Relaxed surfaces of RuIn15Sb16 (I-4m2)

Miller indices refer to the conventional cell with roughly a = 9.2 Å, c = 25.8 Å. A slab's termination, or an adsorbate's site, needn't be the most stable one. Unless it was free, the lattice is the bulk crystal's, which may come from another functional.

A (100) slab (30 In, 2 Ru and 32 Sb atoms), relaxed in RPBE with the first 16 atoms held:
64
Lattice="9.4655 0 0 0 26.5512 0 0 0 23.7067" pbc="T T F"
Sb 0 1.462 11.764
In 2.317 3.265 11.945
In 7.149 3.265 11.945
Sb 4.733 21.657 11.943
In 2.316 23.286 11.945
In 7.149 23.286 11.945
Sb 4.733 1.666 11.988
Sb 4.733 8.264 12.026
Sb 0 8.381 12.047
In 2.417 10.01 12.044
In 7.049 10.01 12.044
Sb 0 14.942 12.002
In 2.416 16.541 12.045
In 7.05 16.541 12.045
Sb 0 21.54 11.963
Sb 4.733 14.737 12.226
Sb 4.733 1.36 6.924
Sb 4.733 8.068 6.935
Sb 0 8.094 6.981
Sb 0 14.485 7.023
Sb 0 21.339 6.972
Sb 4.733 21.446 7.025
Sb 0 1.139 7.455
In 2.382 9.5 7.802
In 7.084 9.5 7.802
In 2.317 22.797 7.826
In 7.148 22.797 7.826
In 2.418 2.749 7.887
In 7.048 2.749 7.887
In 2.396 15.618 8.208
In 7.07 15.618 8.208
In 4.733 13.758 9.423
In 4.733 0.048 9.535
In 4.733 6.737 9.524
In 0 19.889 9.511
In 4.733 19.94 9.529
Sb 2.362 5.017 9.644
Sb 7.103 5.017 9.644
In 0 6.759 9.561
Sb 2.509 11.686 9.641
Sb 6.957 11.686 9.641
In 0 13.148 9.606
Sb 2.393 18.185 9.63
Sb 7.073 18.185 9.63
Sb 2.182 25.078 9.622
Sb 7.284 25.078 9.622
Ru 0 26.466 9.687
In 4.733 5.969 13.765
In 0 6.079 13.776
In 0 19.261 13.802
In 4.733 19.428 13.78
In 0 25.925 13.804
In 4.733 25.989 13.787
In 0 12.745 13.854
Ru 4.733 13.069 14.188
Sb 2.601 11.635 14.544
Sb 6.864 11.635 14.544
Sb 2.328 4.592 14.566
Sb 7.137 4.592 14.566
Sb 2.387 24.551 14.593
Sb 7.078 24.551 14.593
Sb 2.443 17.938 14.654
Sb 7.023 17.938 14.654
Sb 4.733 14.904 15.747

A (100) slab with C added as an adsorbate (1 C, 30 In, 2 Ru and 32 Sb atoms), relaxed in RPBE with the first 33 atoms held:
65
Lattice="9.4655 0 0 0 26.5512 0 0 0 23.7067" pbc="T T F"
Sb 4.733 14.904 6.71
Sb 2.443 17.938 7.803
Sb 7.023 17.938 7.803
Sb 2.328 4.592 7.891
Sb 7.137 4.592 7.891
Sb 2.601 11.635 7.913
Sb 6.864 11.635 7.913
Sb 2.387 24.551 7.863
Sb 7.078 24.551 7.863
Ru 4.733 13.069 8.269
In 0 12.745 8.603
In 4.733 5.969 8.692
In 0 6.079 8.681
In 0 19.261 8.655
In 4.733 19.428 8.676
In 0 25.925 8.652
In 4.733 25.989 8.67
Sb 4.733 14.737 10.231
Sb 4.733 8.264 10.43
Sb 0 8.381 10.41
In 2.417 10.01 10.412
In 7.049 10.01 10.412
In 2.416 16.541 10.411
In 7.05 16.541 10.411
Sb 4.733 1.666 10.469
In 2.317 3.265 10.512
In 7.149 3.265 10.512
Sb 0 14.942 10.455
Sb 0 21.54 10.493
Sb 4.733 21.657 10.514
In 2.316 23.286 10.511
In 7.149 23.286 10.511
Sb 0 1.462 10.693
Sb 2.353 5.042 12.814
Sb 7.112 5.042 12.814
Sb 2.508 11.692 12.813
Sb 6.958 11.692 12.813
Sb 2.39 18.172 12.824
Sb 7.076 18.172 12.824
Ru 0 26.371 12.761
In 4.733 0.033 12.919
In 0 6.798 12.914
In 4.733 6.761 12.941
In 0 13.155 12.852
In 0 19.88 12.937
In 4.733 19.923 12.918
Sb 2.234 24.971 12.907
Sb 7.231 24.971 12.907
In 4.733 13.765 13.039
C 0 0.716 14.217
In 2.402 15.617 14.261
In 7.063 15.617 14.261
In 2.382 9.511 14.656
In 7.083 9.511 14.656
In 2.367 22.687 14.673
In 7.099 22.687 14.673
In 2.462 3.006 14.81
In 7.004 3.006 14.81
Sb 0 14.493 15.434
Sb 4.733 1.4 15.54
Sb 0 8.117 15.501
Sb 4.733 8.085 15.535
Sb 0 21.275 15.495
Sb 4.733 21.286 15.502
Sb 0 1.846 16.01

A (100) slab with C added as an adsorbate (1 C, 30 In, 2 Ru and 32 Sb atoms), relaxed in RPBE with the first 47 atoms held:
65
Lattice="9.4655 0 0 0 26.5512 0 0 0 23.7067" pbc="T T F"
Sb 4.733 1.36 5.674
Sb 0 8.094 5.731
Sb 4.733 8.068 5.685
Sb 0 21.339 5.722
Sb 0 14.485 5.773
Sb 4.733 21.446 5.775
Sb 0 1.139 6.205
In 2.418 2.749 6.637
In 7.048 2.749 6.637
In 2.382 9.5 6.552
In 7.084 9.5 6.552
In 2.317 22.797 6.576
In 7.148 22.797 6.576
In 2.396 15.618 6.958
In 7.07 15.618 6.958
In 4.733 13.758 8.173
In 4.733 0.048 8.285
In 4.733 6.737 8.274
In 0 6.759 8.311
In 0 19.889 8.261
In 4.733 19.94 8.279
Sb 2.362 5.017 8.394
Sb 7.103 5.017 8.394
Sb 2.509 11.686 8.391
Sb 6.957 11.686 8.391
In 0 13.148 8.356
Sb 2.393 18.185 8.38
Sb 7.073 18.185 8.38
Sb 2.182 25.078 8.372
Sb 7.284 25.078 8.372
Ru 0 26.466 8.437
Sb 0 1.462 10.514
Sb 4.733 1.666 10.738
In 2.317 3.265 10.695
In 7.149 3.265 10.695
Sb 0 21.54 10.713
Sb 4.733 21.657 10.693
In 2.316 23.286 10.695
In 7.149 23.286 10.695
Sb 4.733 8.264 10.776
Sb 0 8.381 10.797
In 2.417 10.01 10.794
In 7.049 10.01 10.794
Sb 0 14.942 10.752
In 2.416 16.541 10.795
In 7.05 16.541 10.795
Sb 4.733 14.737 10.976
In 4.723 5.973 12.536
In 0.011 6.079 12.527
In -0.001 25.916 12.544
In 4.731 25.993 12.538
In 9.248 12.82 12.638
In 0.183 19.166 12.592
In 4.664 19.438 12.553
Ru 5.212 13.591 13.235
Sb 2.329 4.592 13.326
Sb 7.136 4.61 13.314
C 3.743 12.723 13.303
Sb 2.388 24.55 13.343
Sb 7.074 24.552 13.343
Sb 6.851 11.489 13.365
Sb 6.931 17.898 13.407
Sb 2.152 11.329 13.481
Sb 2.625 17.673 13.564
Sb 4.991 15.925 14.526

A (100) slab (30 In, 2 Ru and 32 Sb atoms), relaxed in RPBE with the first 33 atoms held:
64
Lattice="9.4655 0 0 0 26.5512 0 0 0 23.7067" pbc="T T F"
Sb 4.733 14.904 6.71
Sb 2.443 17.938 7.803
Sb 7.023 17.938 7.803
Sb 2.328 4.592 7.891
Sb 7.137 4.592 7.891
Sb 2.601 11.635 7.913
Sb 6.864 11.635 7.913
Sb 2.387 24.551 7.863
Sb 7.078 24.551 7.863
Ru 4.733 13.069 8.269
In 0 12.745 8.603
In 4.733 5.969 8.692
In 0 6.079 8.681
In 0 19.261 8.655
In 4.733 19.428 8.676
In 0 25.925 8.652
In 4.733 25.989 8.67
Sb 4.733 14.737 10.231
Sb 4.733 8.264 10.43
Sb 0 8.381 10.41
In 2.417 10.01 10.412
In 7.049 10.01 10.412
In 2.416 16.541 10.411
In 7.05 16.541 10.411
Sb 4.733 1.666 10.469
In 2.317 3.265 10.512
In 7.149 3.265 10.512
Sb 0 14.942 10.455
Sb 0 21.54 10.493
Sb 4.733 21.657 10.514
In 2.316 23.286 10.511
In 7.149 23.286 10.511
Sb 0 1.462 10.693
Sb 2.362 5.017 12.813
Sb 7.104 5.017 12.813
Sb 2.506 11.685 12.816
Sb 6.96 11.685 12.816
In 0 13.149 12.847
Sb 2.393 18.18 12.83
Sb 7.073 18.18 12.83
Sb 2.186 25.083 12.835
Sb 7.279 25.083 12.835
Ru 0 26.464 12.765
In 4.733 0.048 12.922
In 4.733 6.736 12.934
In 0 6.758 12.896
In 0 19.886 12.941
In 4.733 19.936 12.923
In 4.733 13.752 13.035
In 2.403 15.616 14.256
In 7.062 15.616 14.256
In 2.417 2.751 14.573
In 7.049 2.751 14.573
In 2.314 22.802 14.63
In 7.152 22.802 14.63
In 2.385 9.501 14.657
In 7.08 9.501 14.657
Sb 0 1.139 14.995
Sb 0 14.483 15.424
Sb 4.733 21.452 15.423
Sb 4.733 1.366 15.532
Sb 0 8.1 15.474
Sb 4.733 8.067 15.524
Sb 0 21.337 15.48

A (114) slab (30 In, 2 Ru and 32 Sb atoms), relaxed in RPBE with the first 32 atoms held:
64
Lattice="13.3862 0 0 6.6931 18.8529 0 0 0 21.8326" pbc="T T F"
In 6.694 4.726 9.734
In 13.386 9.349 9.744
Ru 0 0 9.822
In 6.693 0 9.822
Sb 1.51 2.101 9.797
Sb 8.371 2.365 9.823
In 13.386 4.625 9.834
Sb 15.096 6.985 9.788
Sb 8.344 7.109 9.829
Sb 15.037 11.744 9.814
In 6.693 14.227 9.81
Sb 15.064 16.488 9.82
Sb 8.203 16.751 9.847
In 6.693 9.504 9.9
Sb 8.403 11.868 9.855
In 13.387 14.127 9.91
Sb 18.569 18.81 11.923
In 3.276 2.299 12.141
In 10.11 2.3 12.14
Sb 4.983 4.661 12.093
Sb 11.735 9.4 12.139
Sb 11.735 4.701 12.217
In 3.347 7.05 12.178
In 10.04 7.05 12.178
In 10.11 11.801 12.217
In 16.662 11.802 12.216
Sb 5.015 14.119 12.17
In 10.04 16.472 12.173
In 16.733 16.482 12.183
Sb 11.708 18.835 12.187
Sb 4.983 9.44 12.264
Sb 11.876 14.143 12.434
Sb 5.267 4.649 7.18
Sb 12.054 4.777 7.217
Sb 12.004 9.427 7.162
Sb 5.374 14.088 7.199
Sb 12.001 18.846 7.234
Sb 5.374 9.436 7.27
Sb 11.969 14.195 7.335
Sb 18.887 18.851 7.575
In 3.819 2.302 8.029
In 3.944 7.057 7.989
In 10.559 7.1 8.007
In 10.607 11.782 8.027
In 17.279 11.773 8.03
In 10.662 2.448 8.096
In 17.316 16.405 8.052
In 10.512 16.556 8.093
In 7.237 4.586 13.91
In 7.295 18.842 13.948
In 13.968 4.771 14.021
In 7.256 9.379 14.026
In 13.928 9.528 14
In 7.253 14.092 13.975
In 13.961 18.686 13.976
Sb 14.919 12.221 14.565
Ru 13.269 14.148 14.569
Sb 14.982 16.014 14.564
Sb 8.72 2.229 14.721
Sb 1.99 2.374 14.762
Sb 8.641 6.967 14.752
Sb 15.387 7.146 14.788
Sb 8.687 11.743 14.799
Sb 8.664 16.466 14.774

A (114) slab (30 In, 2 Ru and 32 Sb atoms), relaxed in RPBE with the first 32 atoms held:
64
Lattice="13.3862 0 0 6.6931 18.8529 0 0 0 21.8326" pbc="T T F"
Sb 1.99 2.374 5.821
Sb 8.641 6.967 5.83
Sb 15.387 7.146 5.795
Sb 8.687 11.743 5.784
Sb 8.664 16.466 5.808
Sb 8.72 2.229 5.862
Sb 14.919 12.221 6.018
Ru 13.269 14.148 6.014
Sb 14.982 16.014 6.019
In 13.968 4.771 6.562
In 7.256 9.379 6.557
In 13.928 9.528 6.582
In 7.253 14.092 6.607
In 13.961 18.686 6.607
In 7.295 18.842 6.635
In 7.237 4.586 6.673
Sb 11.876 14.143 8.149
Sb 4.983 9.44 8.319
In 3.276 2.299 8.442
In 10.11 2.3 8.443
Sb 11.735 4.701 8.365
In 3.347 7.05 8.404
In 10.04 7.05 8.404
Sb 11.735 9.4 8.443
In 10.11 11.801 8.366
In 16.662 11.802 8.367
Sb 5.015 14.119 8.412
In 10.04 16.472 8.409
In 16.733 16.482 8.399
Sb 11.708 18.835 8.396
Sb 4.983 4.661 8.49
Sb 18.569 18.81 8.66
Sb 8.369 11.838 10.705
In 13.276 14.131 10.744
Sb 8.184 16.72 10.717
Ru 6.709 18.844 10.746
Sb 1.489 2.122 10.777
Sb 8.345 2.354 10.757
In 13.31 4.655 10.845
Sb 15.044 7.019 10.772
Sb 8.321 7.097 10.753
In 6.602 9.487 10.785
Sb 15.019 11.772 10.776
Sb 15.032 16.475 10.756
In 6.62 4.721 10.929
In 13.322 9.393 10.91
In 6.621 14.188 10.86
In 13.301 18.836 10.863
In 10.619 2.43 12.501
In 17.268 16.411 12.543
In 10.443 16.552 12.532
In 3.757 2.295 12.591
In 3.85 7.06 12.614
In 10.503 7.093 12.609
In 10.525 11.774 12.584
In 17.219 11.772 12.606
Sb 18.886 18.841 12.983
Sb 11.888 14.184 13.315
Sb 11.984 4.765 13.441
Sb 5.293 9.423 13.396
Sb 11.924 18.838 13.435
Sb 5.179 4.658 13.46
Sb 11.935 9.429 13.476
Sb 5.307 14.093 13.455

A (114) slab with C added as an adsorbate (1 C, 30 In, 2 Ru and 32 Sb atoms), relaxed in RPBE with the first 32 atoms held:
65
Lattice="13.3862 0 0 6.6931 18.8529 0 0 0 21.8326" pbc="T T F"
Sb 5.267 4.649 5.93
Sb 12.004 9.427 5.912
Sb 5.374 14.088 5.949
Sb 12.054 4.777 5.967
Sb 5.374 9.436 6.02
Sb 12.001 18.846 5.984
Sb 11.969 14.195 6.085
Sb 18.887 18.851 6.325
In 3.944 7.057 6.739
In 3.819 2.302 6.779
In 10.662 2.448 6.846
In 10.559 7.1 6.757
In 10.607 11.782 6.777
In 17.279 11.773 6.78
In 17.316 16.405 6.802
In 10.512 16.556 6.843
Sb 1.51 2.101 8.547
In 6.694 4.726 8.484
Sb 15.096 6.985 8.538
In 13.386 9.349 8.494
Ru 0 0 8.572
In 6.693 0 8.572
Sb 8.371 2.365 8.573
In 13.386 4.625 8.584
Sb 8.344 7.109 8.579
In 6.693 9.504 8.65
Sb 15.037 11.744 8.564
Sb 8.403 11.868 8.605
In 6.693 14.227 8.56
Sb 15.064 16.488 8.57
Sb 8.203 16.751 8.597
In 13.387 14.127 8.66
Sb 18.475 18.811 10.603
Sb 4.992 4.669 10.851
Sb 11.691 4.728 10.926
Sb 11.68 9.42 10.87
Sb 18.338 14.1 10.903
Sb 11.699 18.826 10.936
In 3.255 2.294 10.988
In 10.034 2.336 10.986
In 3.304 7.046 11.021
In 9.941 7.08 11.047
Sb 4.955 9.456 10.978
In 16.637 16.473 11.028
In 16.533 11.772 11.088
In 10.03 11.851 11.093
Sb 11.909 14.125 11.122
In 10.006 16.425 11.05
In 7.191 18.801 12.621
In 7.189 4.701 12.715
In 7.146 14.111 12.749
In 7.207 0.116 12.768
In 13.891 4.677 12.757
In 13.835 9.282 12.757
In 7.171 9.446 12.794
Ru 13.632 14.182 13.121
Sb 15.029 16.423 13.436
Sb 1.889 2.297 13.549
Sb 14.872 11.869 13.454
Sb 8.704 2.404 13.583
Sb 15.336 7.003 13.613
Sb 8.563 7.065 13.607
Sb 8.592 11.79 13.636
Sb 8.555 16.473 13.583
C 12.526 14.234 14.359

A (114) slab (30 In, 2 Ru and 32 Sb atoms), relaxed in RPBE with the first 32 atoms held:
64
Lattice="13.3862 0 0 6.6931 18.8529 0 0 0 21.8326" pbc="T T F"
Sb 5.267 4.649 5.93
Sb 12.004 9.427 5.912
Sb 5.374 14.088 5.949
Sb 12.054 4.777 5.967
Sb 5.374 9.436 6.02
Sb 12.001 18.846 5.984
Sb 11.969 14.195 6.085
Sb 18.887 18.851 6.325
In 3.944 7.057 6.739
In 3.819 2.302 6.779
In 10.662 2.448 6.846
In 10.559 7.1 6.757
In 10.607 11.782 6.777
In 17.279 11.773 6.78
In 17.316 16.405 6.802
In 10.512 16.556 6.843
Sb 1.51 2.101 8.547
In 6.694 4.726 8.484
Sb 15.096 6.985 8.538
In 13.386 9.349 8.494
Ru 0 0 8.572
In 6.693 0 8.572
Sb 8.371 2.365 8.573
In 13.386 4.625 8.584
Sb 8.344 7.109 8.579
In 6.693 9.504 8.65
Sb 15.037 11.744 8.564
Sb 8.403 11.868 8.605
In 6.693 14.227 8.56
Sb 15.064 16.488 8.57
Sb 8.203 16.751 8.597
In 13.387 14.127 8.66
Sb 18.488 18.799 10.615
Sb 4.99 4.673 10.859
Sb 11.69 4.708 10.935
Sb 11.669 9.404 10.86
Sb 18.395 14.114 10.917
Sb 11.686 18.833 10.926
In 3.248 2.309 10.988
In 10.031 2.308 10.988
In 3.291 7.057 11.03
In 9.942 7.054 11.041
Sb 4.966 9.448 10.996
In 10.005 16.447 11.024
In 16.668 16.46 11.016
In 10.042 11.827 11.062
In 16.599 11.806 11.057
Sb 11.913 14.134 11.143
In 7.193 4.58 12.727
In 13.833 9.526 12.748
In 7.198 18.837 12.652
In 13.891 4.766 12.775
In 7.191 9.396 12.811
In 7.207 14.103 12.763
In 13.903 18.674 12.75
Ru 13.214 14.143 13.331
Sb 14.85 12.204 13.385
Sb 14.928 16.007 13.388
Sb 8.657 2.212 13.555
Sb 1.884 2.357 13.554
Sb 8.561 6.982 13.601
Sb 15.285 7.15 13.595
Sb 8.628 11.754 13.626
Sb 8.586 16.492 13.579
